Relaxed structures from a DFT study of these cases:
- a single Ti adatom on bare α-Al2O3(0001)
- a 2-atom Ti cluster on bare α-Al2O3(0001)
- a 3-atom Ti cluster on bare α-Al2O3(0001)
- a 4-atom Ti cluster on bare α-Al2O3(0001)
- a 5-atom Ti cluster on bare α-Al2O3(0001)
- a 6-atom Ti cluster on bare α-Al2O3(0001)

They can include metastable forms and reference structures, such as a clean host or a free molecule. Learned potentials proposed many of the starting structures, and made any amorphous part.

A slab (Al56O84Ti6, net moment 4 μB), relaxed in r2SCAN+rVV10 with the first 35 atoms held:
146
Lattice="12.5758 0 0 -6.2879 10.891 0 0 0 25.3" pbc="T T F"
Al 0.001 0 2
Al 8.085 1.556 2
Al 3.594 3.112 2
Al -0.897 4.668 2
Al 7.187 6.224 2
Al 2.696 7.78 2
Al -1.796 9.336 2
O 11.002 0.59 2.137
O 1.299 1.069 2.137
O 3.871 1.453 2.137
O 6.511 2.146 2.137
O 9.383 2.625 2.137
O -0.621 3.009 2.137
O 2.019 3.702 2.137
O 4.892 4.181 2.137
O 7.464 4.565 2.137
O -2.472 5.258 2.137
O 0.401 5.737 2.137
O 2.972 6.121 2.137
O 5.612 6.814 2.137
O -4.091 7.293 2.137
O -1.519 7.677 2.137
O 1.121 8.369 2.137
O 3.994 8.848 2.137
O 6.565 9.233 2.137
O -3.37 9.925 2.137
O -0.498 10.404 2.137
O 2.074 10.789 2.137
Al 5.39 1.038 3.002
Al 0.899 2.593 3.002
Al 8.984 4.149 3.002
Al 4.492 5.705 3.002
Al 0.001 7.261 3.002
Al -4.49 8.817 3.002
Al 3.594 10.373 3.002
Al 2.698 0.525 3.286
Al 10.782 2.081 3.274
Al 6.286 3.629 3.286
Al 1.793 5.177 3.288
Al -2.697 6.74 3.296
Al 5.399 8.295 3.28
Al 0.897 9.858 3.279
O 4.274 0.077 4.279
O 6.783 0.561 4.258
O 9.595 0.927 4.253
O -0.217 1.619 4.257
O 2.292 2.123 4.272
O 5.093 2.51 4.301
O 7.862 3.185 4.256
O 10.38 3.674 4.271
O 0.604 4.063 4.286
O 3.384 4.734 4.286
O 5.894 5.233 4.283
O 8.702 5.601 4.289
O -1.105 6.289 4.298
O 1.42 6.779 4.304
O 4.204 7.153 4.284
O 6.978 7.821 4.301
O -3.063 8.325 4.328
O -0.294 8.702 4.301
O 2.476 9.387 4.283
O 4.993 9.886 4.265
O -4.758 10.254 4.262
Al 0.025 0 5.091
Al 8.073 1.569 5.09
Al 3.562 3.107 5.217
Al -0.92 4.655 5.196
Al 7.208 6.196 5.211
Al 2.714 7.782 5.188
Al -1.793 9.387 5.201
Al 4.499 5.681 5.511
Al -0.002 7.238 5.536
Al 5.364 1.073 5.634
Al 0.918 2.604 5.624
Al 8.98 4.17 5.631
Al -4.456 8.785 5.643
Al 3.593 10.374 5.58
O 8.359 0.117 6.401
O 11.179 0.481 6.42
O 1.111 0.946 6.43
O 6.705 2.053 6.442
O 9.201 2.501 6.402
O -0.625 3.215 6.435
O 6.556 9.437 6.409
O -0.685 10.304 6.447
O 3.849 1.687 6.472
O 2.203 3.608 6.456
O 7.46 4.757 6.487
O -2.284 5.132 6.49
O 0.223 5.685 6.547
O 5.729 6.671 6.519
O 8.284 7.154 6.526
O 1.283 8.242 6.485
O 3.796 8.751 6.467
O -3.167 9.802 6.495
O 4.714 4.158 6.556
O 3.085 6.306 6.579
O -1.393 7.827 6.672
Al 10.775 2.08 7.307
Al 5.412 8.315 7.345
Al 0.887 9.895 7.324
Al 2.694 0.543 7.543
Al 0.016 0.005 7.588
Al 8.086 1.565 7.59
Al 6.297 3.591 7.564
Al 1.768 5.103 7.593
Al -2.75 6.69 7.636
Al -0.92 4.617 7.812
Al 7.226 6.18 7.841
Al 2.692 7.81 7.811
Al 3.571 3.052 7.852
Al -1.863 9.367 7.864
Al 4.469 5.68 8.172
Al -0.076 7.244 8.246
O 4.113 0.027 8.645
O 6.987 0.455 8.564
O 9.579 1.138 8.593
O -0.443 1.468 8.609
O 2.374 2.001 8.624
O 5.133 2.598 8.616
O 10.519 3.471 8.59
O 0.594 4.138 8.619
O 3.197 4.625 8.636
O 6.037 5.108 8.622
O 1.528 6.705 8.589
O 6.753 7.786 8.623
O 2.285 9.397 8.582
O 5.166 9.81 8.584
O -4.854 10.465 8.63
O 7.745 2.989 8.677
O 8.696 5.688 8.709
O -1.318 6.144 8.673
O 4.256 7.384 8.652
O -3.02 8.254 8.684
O -0.23 8.95 8.672
Al 5.396 1.021 9.357
Al 0.893 2.574 9.383
Al 9.008 4.092 9.386
Al -4.544 8.847 9.363
Al 3.597 10.381 9.36
Ti 10.749 2.041 10.199
Ti 5.407 8.418 10.223
Ti 1.012 9.993 10.193
Ti 8.235 1.605 10.314
Ti 6.208 10.887 10.305
Ti 3.966 10.843 11.793

A slab (Al56O84Ti6, net moment 4 μB), relaxed in r2SCAN+rVV10 with the first 35 atoms held:
146
Lattice="12.5758 0 0 -6.2879 10.891 0 0 0 25.3" pbc="T T F"
Al 0.001 0 2
Al 8.085 1.556 2
Al 3.594 3.112 2
Al -0.897 4.668 2
Al 7.187 6.224 2
Al 2.696 7.78 2
Al -1.796 9.336 2
O 11.002 0.59 2.137
O 1.299 1.069 2.137
O 3.871 1.453 2.137
O 6.511 2.146 2.137
O 9.383 2.625 2.137
O -0.621 3.009 2.137
O 2.019 3.702 2.137
O 4.892 4.181 2.137
O 7.464 4.565 2.137
O -2.472 5.258 2.137
O 0.401 5.737 2.137
O 2.972 6.121 2.137
O 5.612 6.814 2.137
O -4.091 7.293 2.137
O -1.519 7.677 2.137
O 1.121 8.369 2.137
O 3.994 8.848 2.137
O 6.565 9.233 2.137
O -3.37 9.925 2.137
O -0.498 10.404 2.137
O 2.074 10.789 2.137
Al 5.39 1.038 3.002
Al 0.899 2.593 3.002
Al 8.984 4.149 3.002
Al 4.492 5.705 3.002
Al 0.001 7.261 3.002
Al -4.49 8.817 3.002
Al 3.594 10.373 3.002
Al 2.696 0.527 3.288
Al 10.778 2.069 3.286
Al 6.288 3.628 3.296
Al 1.804 5.18 3.272
Al -2.7 6.738 3.275
Al 5.391 8.302 3.283
Al 0.902 9.862 3.28
O 4.256 0.052 4.299
O 6.785 0.562 4.293
O 9.598 0.932 4.287
O -0.213 1.624 4.275
O 2.299 2.115 4.272
O 5.104 2.482 4.293
O 7.865 3.179 4.304
O 10.369 3.669 4.259
O 0.613 4.049 4.256
O 3.385 4.728 4.279
O 5.891 5.222 4.293
O 8.683 5.616 4.302
O -1.117 6.293 4.264
O 1.401 6.783 4.259
O 4.22 7.156 4.258
O 6.976 7.839 4.284
O -3.089 8.347 4.286
O -0.285 8.709 4.275
O 2.487 9.402 4.262
O 5.016 9.895 4.303
O -4.782 10.262 4.289
Al -0.906 4.649 5.081
Al 2.718 7.782 5.087
Al 0.007 0.032 5.213
Al 8.088 1.553 5.202
Al 3.59 3.106 5.183
Al 7.158 6.218 5.205
Al -1.782 9.333 5.167
Al -4.509 8.828 5.503
Al 5.381 1.069 5.64
Al 0.898 2.571 5.614
Al 8.949 4.133 5.632
Al 4.517 5.678 5.626
Al 0.003 7.263 5.576
Al 3.624 10.387 5.626
O -0.631 3.234 6.432
O 2.191 3.601 6.434
O -2.285 5.167 6.412
O 0.223 5.64 6.422
O 2.966 6.336 6.41
O 1.311 8.261 6.415
O 3.815 8.729 6.449
O -0.703 10.284 6.449
O 8.368 0.102 6.461
O 11.213 0.486 6.478
O 1.113 0.961 6.463
O 3.847 1.665 6.484
O 6.706 2.032 6.534
O 9.217 2.523 6.497
O 4.7 4.063 6.506
O 7.461 4.813 6.522
O 5.779 6.711 6.49
O 8.304 7.272 6.518
O -1.506 7.889 6.465
O 6.638 9.392 6.562
O -3.274 9.741 6.594
Al 1.816 5.173 7.285
Al -2.692 6.726 7.323
Al 0.905 9.863 7.309
Al 10.787 2.063 7.523
Al 2.661 0.586 7.566
Al 6.287 3.631 7.589
Al -0.898 4.655 7.569
Al 2.699 7.778 7.585
Al 5.359 8.309 7.552
Al 12.542 0.053 7.85
Al 8.11 1.59 7.819
Al 3.601 3.098 7.779
Al 7.12 6.192 7.83
Al -1.762 9.352 7.784
Al -4.504 8.85 8.144
O 9.623 1.105 8.633
O -0.363 1.616 8.633
O 2.409 2.076 8.638
O 0.596 4.309 8.602
O 3.147 4.675 8.593
O 8.759 5.817 8.618
O -1.261 6.176 8.595
O 1.592 6.674 8.595
O 6.8 7.765 8.617
O -2.913 8.182 8.643
O -0.198 8.885 8.59
O 2.286 9.264 8.607
O 5.072 9.815 8.617
O -4.774 10.48 8.629
O -2.155 10.884 8.604
O 6.954 0.389 8.655
O 5.111 2.655 8.67
O 7.76 3.139 8.684
O -1.971 3.657 8.65
O 5.975 5.138 8.696
O 4.114 7.345 8.672
Al 5.375 1.034 9.208
Al 0.891 2.615 9.33
Al 9.024 4.178 9.333
Al 4.444 5.693 9.339
Al 0.019 7.256 9.344
Al 3.568 10.393 9.317
Ti 1.82 5.205 10.179
Ti -2.612 6.692 10.191
Ti 0.873 9.741 10.196
Ti -0.891 4.753 10.262
Ti 2.692 7.652 10.281
Ti 0.322 6.662 11.783

A slab (Al56O84Ti6, net moment 4 μB), relaxed in r2SCAN+rVV10 with the first 35 atoms held:
146
Lattice="12.5758 0 0 -6.2879 10.891 0 0 0 25.3" pbc="T T F"
Al 0.001 0 2
Al 8.085 1.556 2
Al 3.594 3.112 2
Al -0.897 4.668 2
Al 7.187 6.224 2
Al 2.696 7.78 2
Al -1.796 9.336 2
O 11.002 0.59 2.137
O 1.299 1.069 2.137
O 3.871 1.453 2.137
O 6.511 2.146 2.137
O 9.383 2.625 2.137
O -0.621 3.009 2.137
O 2.019 3.702 2.137
O 4.892 4.181 2.137
O 7.464 4.565 2.137
O -2.472 5.258 2.137
O 0.401 5.737 2.137
O 2.972 6.121 2.137
O 5.612 6.814 2.137
O -4.091 7.293 2.137
O -1.519 7.677 2.137
O 1.121 8.369 2.137
O 3.994 8.848 2.137
O 6.565 9.233 2.137
O -3.37 9.925 2.137
O -0.498 10.404 2.137
O 2.074 10.789 2.137
Al 5.39 1.038 3.002
Al 0.899 2.593 3.002
Al 8.984 4.149 3.002
Al 4.492 5.705 3.002
Al 0.001 7.261 3.002
Al -4.49 8.817 3.002
Al 3.594 10.373 3.002
Al 2.694 0.523 3.278
Al 10.783 2.081 3.285
Al 6.291 3.636 3.273
Al 1.794 5.184 3.285
Al -2.699 6.733 3.287
Al 5.387 8.296 3.296
Al 0.908 9.851 3.279
O 4.272 0.051 4.283
O 6.789 0.551 4.264
O 9.614 0.918 4.262
O -0.218 1.633 4.279
O 2.292 2.117 4.257
O 5.103 2.483 4.253
O 7.868 3.175 4.257
O 10.376 3.679 4.272
O 0.601 4.066 4.301
O 3.371 4.74 4.256
O 5.888 5.229 4.27
O 8.688 5.62 4.287
O -1.107 6.29 4.286
O 1.404 6.789 4.283
O 4.211 7.157 4.289
O 6.98 7.844 4.297
O -3.072 8.335 4.303
O -0.287 8.709 4.284
O 2.487 9.376 4.301
O 5.022 9.881 4.327
O -4.786 10.258 4.3
Al 8.11 1.556 5.092
Al 3.582 3.125 5.092
Al 0.003 0.053 5.202
Al -0.93 4.664 5.218
Al 7.162 6.211 5.196
Al 2.717 7.752 5.212
Al -1.776 9.337 5.189
Al 0.008 7.237 5.509
Al -4.494 8.795 5.533
Al 5.39 1.038 5.58
Al 0.873 2.63 5.634
Al 9.002 4.159 5.624
Al 4.488 5.725 5.631
Al 3.629 10.341 5.643
O 8.353 0.101 6.409
O 1.112 0.97 6.447
O 3.867 1.672 6.402
O 6.688 2.037 6.42
O 9.196 2.501 6.43
O 2.214 3.609 6.443
O 4.71 4.057 6.404
O 7.46 4.772 6.437
O 11.206 0.466 6.496
O -0.642 3.244 6.473
O -2.289 5.163 6.458
O 2.97 6.313 6.488
O 5.801 6.686 6.491
O 1.236 8.226 6.52
O 3.792 8.71 6.527
O -3.211 9.796 6.486
O -0.696 10.306 6.467
O 0.223 5.717 6.559
O 8.309 7.247 6.551
O -1.405 7.863 6.578
O 6.692 9.384 6.67
Al 2.683 0.561 7.324
Al 6.284 3.636 7.309
Al 0.921 9.87 7.346
Al 10.779 2.098 7.545
Al 8.1 1.56 7.588
Al 3.595 3.12 7.593
Al 1.807 5.146 7.566
Al -2.721 6.66 7.596
Al 5.336 8.246 7.638
Al 7.165 6.174 7.813
Al 2.735 7.735 7.843
Al -1.798 9.365 7.814
Al 12.511 0.031 7.866
Al -0.92 4.607 7.855
Al -0.019 7.234 8.162
Al -4.565 8.798 8.228
O 4.083 0.062 8.582
O 6.963 0.474 8.584
O 9.519 1.128 8.63
O -0.377 1.583 8.645
O 2.495 2.01 8.565
O 5.089 2.693 8.594
O 7.644 3.024 8.611
O 10.457 3.557 8.624
O 0.643 4.152 8.616
O 6.029 5.026 8.593
O 8.679 5.691 8.618
O -1.292 6.182 8.636
O 1.547 6.663 8.622
O -2.962 8.26 8.589
O 2.264 9.342 8.623
O 3.256 4.544 8.68
O 4.207 7.242 8.71
O 6.768 7.702 8.671
O -0.234 8.938 8.65
O 5.063 9.81 8.682
O -4.72 10.503 8.668
Al 5.395 1.045 9.359
Al 0.906 2.576 9.358
Al 8.977 4.129 9.383
Al 4.517 5.647 9.388
Al 3.541 10.401 9.364
Ti 2.81 0.648 10.193
Ti 6.26 3.597 10.205
Ti 0.912 9.974 10.225
Ti 8.01 1.552 10.308
Ti 3.744 3.157 10.321
Ti 5.772 1.499 11.796

A slab (Al56O84Ti6, net moment 2 μB), relaxed in r2SCAN+rVV10 with the first 35 atoms held:
146
Lattice="12.5758 0 0 -6.2879 10.891 0 0 0 25.3" pbc="T T F"
Al 0.001 0 2
Al 8.085 1.556 2
Al 3.594 3.112 2
Al -0.897 4.668 2
Al 7.187 6.224 2
Al 2.696 7.78 2
Al -1.796 9.336 2
O 11.002 0.59 2.137
O 1.299 1.069 2.137
O 3.871 1.453 2.137
O 6.511 2.146 2.137
O 9.383 2.625 2.137
O -0.621 3.009 2.137
O 2.019 3.702 2.137
O 4.892 4.181 2.137
O 7.464 4.565 2.137
O -2.472 5.258 2.137
O 0.401 5.737 2.137
O 2.972 6.121 2.137
O 5.612 6.814 2.137
O -4.091 7.293 2.137
O -1.519 7.677 2.137
O 1.121 8.369 2.137
O 3.994 8.848 2.137
O 6.565 9.233 2.137
O -3.37 9.925 2.137
O -0.498 10.404 2.137
O 2.074 10.789 2.137
Al 5.39 1.038 3.002
Al 0.899 2.593 3.002
Al 8.984 4.149 3.002
Al 4.492 5.705 3.002
Al 0.001 7.261 3.002
Al -4.49 8.817 3.002
Al 3.594 10.373 3.002
Al 2.7 0.515 3.271
Al 10.774 2.078 3.277
Al 6.294 3.635 3.277
Al 1.795 5.193 3.285
Al -2.693 6.743 3.287
Al 5.387 8.292 3.284
Al 0.9 9.851 3.292
O 4.28 0.062 4.286
O 6.789 0.554 4.285
O 9.591 0.927 4.281
O -0.215 1.621 4.265
O 2.297 2.115 4.269
O 5.106 2.487 4.263
O 7.87 3.173 4.269
O 10.386 3.672 4.281
O 0.609 4.046 4.291
O 3.373 4.74 4.264
O 5.889 5.235 4.274
O 8.706 5.603 4.271
O -1.109 6.292 4.286
O 1.401 6.787 4.296
O 4.202 7.157 4.295
O 6.974 7.846 4.278
O -3.085 8.341 4.286
O -0.281 8.711 4.292
O 2.476 9.392 4.309
O 4.984 9.884 4.266
O -4.772 10.27 4.265
Al 3.597 3.125 5.087
Al 6.281 10.876 5.079
Al 8.086 1.557 5.161
Al -0.905 4.684 5.183
Al 7.193 6.229 5.165
Al 2.693 7.766 5.219
Al -1.785 9.327 5.183
Al 5.406 1.008 5.602
Al 0.891 2.618 5.595
Al 8.998 4.171 5.6
Al 4.494 5.74 5.617
Al 0.008 7.265 5.608
Al -4.487 8.79 5.612
Al 3.562 10.343 5.627
O 11.178 0.493 6.42
O 1.117 0.978 6.437
O 3.876 1.672 6.444
O 6.677 2.05 6.446
O 2.218 3.594 6.448
O 4.714 4.069 6.421
O 7.467 4.792 6.411
O 6.564 9.451 6.444
O 8.351 0.128 6.502
O 9.168 2.527 6.457
O -0.637 3.2 6.461
O -2.271 5.13 6.486
O 0.223 5.635 6.499
O 2.977 6.315 6.503
O 5.813 6.702 6.488
O 8.315 7.174 6.459
O -1.507 7.878 6.509
O 1.295 8.257 6.538
O 3.829 8.731 6.51
O -3.194 9.828 6.457
O -0.7 10.299 6.503
Al 2.705 0.521 7.294
Al 10.731 2.077 7.313
Al 6.321 3.668 7.267
Al 1.793 5.172 7.499
Al -2.712 6.728 7.518
Al 5.41 8.256 7.522
Al 3.599 3.126 7.592
Al 0.913 9.879 7.552
Al 6.268 10.884 7.564
Al 8.045 1.563 7.764
Al -0.9 4.631 7.78
Al 7.222 6.242 7.758
Al 2.745 7.786 7.832
Al -1.81 9.337 7.776
O 4.05 0.022 8.643
O 6.896 0.504 8.649
O 9.628 1.153 8.62
O -0.395 1.477 8.63
O 2.481 2.019 8.642
O 7.64 3.151 8.572
O 0.637 4.159 8.587
O 6.048 5.073 8.583
O 8.718 5.738 8.594
O -1.287 6.169 8.649
O 6.844 7.779 8.626
O -2.97 8.262 8.62
O 5.204 9.844 8.637
O -4.796 10.521 8.605
O 5.081 2.71 8.653
O 10.526 3.492 8.662
O 3.242 4.563 8.668
O 1.593 6.651 8.665
Al 0.009 7.258 8.748
O 4.259 7.294 8.675
O -0.287 8.93 8.67
O 2.366 9.354 8.668
Al 5.38 1.039 9.327
Al 8.977 4.173 9.329
Al 4.514 5.689 9.325
Al -4.486 8.815 9.271
Al 3.615 10.393 9.302
Al 0.867 2.61 9.36
Ti 6.327 3.723 10.143
Ti 12.532 0.009 10.225
Ti 2.66 0.564 10.184
Ti 10.78 2.015 10.219
Ti 3.636 3.179 10.26
Ti 0.979 1.624 11.861

A slab (Al56O84Ti6, net moment 4 μB), relaxed in PBEsol with the first 35 atoms held:
146
Lattice="12.5758 0 0 -6.2879 10.891 0 0 0 25.3" pbc="T T F"
Al 0.001 0 2
Al 8.085 1.556 2
Al 3.594 3.112 2
Al -0.897 4.668 2
Al 7.187 6.224 2
Al 2.696 7.78 2
Al -1.796 9.336 2
O 11.002 0.59 2.137
O 1.299 1.069 2.137
O 3.871 1.453 2.137
O 6.511 2.146 2.137
O 9.383 2.625 2.137
O -0.621 3.009 2.137
O 2.019 3.702 2.137
O 4.892 4.181 2.137
O 7.464 4.565 2.137
O -2.472 5.258 2.137
O 0.401 5.737 2.137
O 2.972 6.121 2.137
O 5.612 6.814 2.137
O -4.091 7.293 2.137
O -1.519 7.677 2.137
O 1.121 8.369 2.137
O 3.994 8.848 2.137
O 6.565 9.233 2.137
O -3.37 9.925 2.137
O -0.498 10.404 2.137
O 2.074 10.789 2.137
Al 5.39 1.038 3.002
Al 0.899 2.593 3.002
Al 8.984 4.149 3.002
Al 4.492 5.705 3.002
Al 0.001 7.261 3.002
Al -4.49 8.817 3.002
Al 3.594 10.373 3.002
Al 2.7 0.514 3.283
Al 10.774 2.077 3.289
Al 6.295 3.635 3.288
Al 1.795 5.194 3.295
Al -2.694 6.744 3.299
Al 5.388 8.291 3.296
Al 0.9 9.851 3.305
O 4.278 0.063 4.295
O 6.788 0.551 4.297
O 9.592 0.926 4.292
O -0.217 1.622 4.273
O 2.295 2.112 4.275
O 5.11 2.486 4.271
O 7.868 3.175 4.28
O 10.384 3.67 4.289
O 0.61 4.049 4.296
O 3.373 4.745 4.27
O 5.889 5.233 4.284
O 8.707 5.602 4.281
O -1.111 6.296 4.294
O 1.4 6.788 4.305
O 4.205 7.158 4.304
O 6.974 7.847 4.289
O -3.084 8.339 4.301
O -0.28 8.712 4.305
O 2.473 9.391 4.323
O 4.981 9.88 4.277
O -4.767 10.268 4.275
Al 3.596 3.125 5.089
Al 6.283 10.874 5.089
Al 8.085 1.556 5.176
Al -0.908 4.686 5.191
Al 7.194 6.229 5.181
Al 2.695 7.763 5.235
Al -1.786 9.33 5.204
Al 5.404 1.007 5.618
Al 0.891 2.617 5.605
Al 8.998 4.17 5.614
Al 4.497 5.74 5.629
Al 0.005 7.27 5.614
Al -4.485 8.787 5.633
Al 3.56 10.34 5.643
O 11.176 0.492 6.435
O 2.219 3.601 6.449
O 4.714 4.067 6.432
O 7.468 4.79 6.434
O 8.352 0.129 6.53
O 1.114 0.978 6.453
O 3.872 1.67 6.457
O 6.676 2.049 6.467
O 9.163 2.527 6.478
O -0.638 3.203 6.466
O -2.272 5.128 6.505
O 0.223 5.648 6.513
O 2.981 6.314 6.519
O 5.817 6.696 6.511
O 8.319 7.166 6.483
O -1.503 7.875 6.541
O 3.83 8.726 6.532
O 6.564 9.447 6.462
O -3.194 9.828 6.484
O -0.704 10.301 6.528
O 1.287 8.256 6.571
Al 2.703 0.524 7.331
Al 10.733 2.079 7.325
Al 6.32 3.667 7.288
Al 1.795 5.177 7.511
Al 5.418 8.247 7.549
Al 3.589 3.126 7.595
Al -2.716 6.723 7.557
Al 0.908 9.885 7.588
Al 6.267 10.884 7.586
Al 8.041 1.565 7.796
Al -0.901 4.632 7.796
Al 7.229 6.23 7.793
Al -1.817 9.343 7.817
Al 2.752 7.789 7.863
O 7.628 3.145 8.619
O 0.647 4.172 8.578
O 6.041 5.06 8.62
O 8.722 5.716 8.642
O -4.799 10.543 8.64
O 4.033 0.023 8.704
O 6.894 0.502 8.688
O 9.637 1.17 8.664
O -0.408 1.474 8.663
O 2.476 2.025 8.663
O 5.066 2.713 8.669
O 10.547 3.47 8.687
O 3.239 4.545 8.707
O -1.294 6.162 8.678
O 1.607 6.643 8.692
Al 0.013 7.258 8.67
O 4.264 7.292 8.715
O 6.845 7.77 8.659
O -2.974 8.255 8.657
O -0.286 8.94 8.708
O 2.368 9.36 8.705
O 5.211 9.83 8.663
Al -4.489 8.819 9.325
Al 3.629 10.4 9.328
Al 5.377 1.04 9.392
Al 0.854 2.649 9.409
Al 8.99 4.143 9.391
Al 4.503 5.679 9.373
Ti 6.26 3.695 10.144
Ti 2.612 0.63 10.225
Ti 10.839 2.006 10.225
Ti 3.669 3.144 10.246
Ti 6.268 10.865 10.242
Ti 0.841 1.707 11.827

A slab (Al56O84Ti6, net moment 2 μB), relaxed in rev-vdW-DF2 with the first 35 atoms held:
146
Lattice="12.5758 0 0 -6.2879 10.891 0 0 0 25.3" pbc="T T F"
Al 0.001 0 2
Al 8.085 1.556 2
Al 3.594 3.112 2
Al -0.897 4.668 2
Al 7.187 6.224 2
Al 2.696 7.78 2
Al -1.796 9.336 2
O 11.002 0.59 2.137
O 1.299 1.069 2.137
O 3.871 1.453 2.137
O 6.511 2.146 2.137
O 9.383 2.625 2.137
O -0.621 3.009 2.137
O 2.019 3.702 2.137
O 4.892 4.181 2.137
O 7.464 4.565 2.137
O -2.472 5.258 2.137
O 0.401 5.737 2.137
O 2.972 6.121 2.137
O 5.612 6.814 2.137
O -4.091 7.293 2.137
O -1.519 7.677 2.137
O 1.121 8.369 2.137
O 3.994 8.848 2.137
O 6.565 9.233 2.137
O -3.37 9.925 2.137
O -0.498 10.404 2.137
O 2.074 10.789 2.137
Al 5.39 1.038 3.002
Al 0.899 2.593 3.002
Al 8.984 4.149 3.002
Al 4.492 5.705 3.002
Al 0.001 7.261 3.002
Al -4.49 8.817 3.002
Al 3.594 10.373 3.002
Al 2.7 0.513 3.29
Al 10.774 2.077 3.297
Al 6.295 3.635 3.295
Al 1.795 5.194 3.303
Al -2.693 6.744 3.306
Al 5.387 8.292 3.304
Al 0.9 9.85 3.313
O 4.279 0.061 4.305
O 6.79 0.551 4.308
O 9.593 0.93 4.304
O -0.217 1.621 4.284
O 2.297 2.111 4.285
O 5.11 2.487 4.281
O 7.867 3.174 4.291
O 10.386 3.67 4.3
O 0.612 4.048 4.306
O 3.373 4.742 4.281
O 5.89 5.232 4.293
O 8.706 5.603 4.291
O -1.112 6.294 4.302
O 1.402 6.786 4.315
O 4.203 7.16 4.315
O 6.971 7.847 4.298
O -3.085 8.338 4.306
O -0.28 8.713 4.314
O 2.474 9.394 4.331
O 4.983 9.882 4.287
O -4.769 10.271 4.285
Al 3.597 3.123 5.105
Al 6.282 10.875 5.108
Al 8.086 1.557 5.191
Al -0.903 4.687 5.203
Al 7.192 6.23 5.192
Al 2.692 7.768 5.246
Al -1.788 9.325 5.213
Al 5.405 1.003 5.634
Al 0.892 2.616 5.621
Al 8.999 4.172 5.628
Al 4.494 5.741 5.645
Al 0.008 7.27 5.643
Al -4.487 8.789 5.646
Al 3.562 10.342 5.66
O 11.176 0.494 6.462
O 1.118 0.98 6.477
O 3.875 1.667 6.477
O 6.674 2.049 6.491
O 9.164 2.53 6.502
O -0.637 3.199 6.489
O 2.219 3.599 6.474
O 4.715 4.067 6.453
O 7.467 4.789 6.453
O -2.272 5.132 6.526
O 0.225 5.638 6.526
O 2.978 6.313 6.542
O 5.812 6.699 6.528
O 8.317 7.169 6.498
O -1.511 7.876 6.55
O 6.562 9.448 6.484
O -3.195 9.827 6.497
O -0.697 10.297 6.548
O 8.352 0.13 6.552
O 1.297 8.263 6.581
O 3.833 8.73 6.551
Al 6.316 3.666 7.302
Al 2.707 0.518 7.353
Al 10.734 2.079 7.351
Al 1.795 5.176 7.534
Al 3.595 3.124 7.625
Al -2.714 6.726 7.569
Al 5.415 8.254 7.572
Al 0.908 9.883 7.609
Al 6.271 10.886 7.62
Al 8.041 1.564 7.825
Al -0.896 4.634 7.815
Al 7.224 6.235 7.811
Al -1.815 9.334 7.833
Al 2.746 7.794 7.882
O 7.632 3.157 8.649
O 0.646 4.174 8.612
O 6.03 5.065 8.639
O 4.045 0.013 8.715
O 6.89 0.509 8.725
O 9.639 1.168 8.694
O -0.388 1.482 8.701
O 2.487 2.024 8.695
O 5.063 2.703 8.722
O 10.546 3.479 8.716
O 3.249 4.544 8.738
O 8.718 5.724 8.663
O -1.291 6.161 8.713
O 1.603 6.649 8.729
O 4.257 7.295 8.74
O 6.842 7.769 8.684
O -2.973 8.253 8.682
O -0.288 8.931 8.741
O 2.365 9.361 8.735
O 5.207 9.839 8.699
O -4.794 10.527 8.668
Al 0.01 7.253 8.835
Al 0.881 2.652 9.441
Al 9.003 4.166 9.436
Al 4.496 5.689 9.418
Al -4.49 8.803 9.37
Al 3.622 10.397 9.382
Al 5.369 1.032 9.453
Ti 6.331 3.739 10.174
Ti 2.66 0.597 10.254
Ti 10.835 2.019 10.27
Ti 3.681 3.109 10.302
Ti 6.281 10.869 10.299
Ti 0.919 1.698 11.893
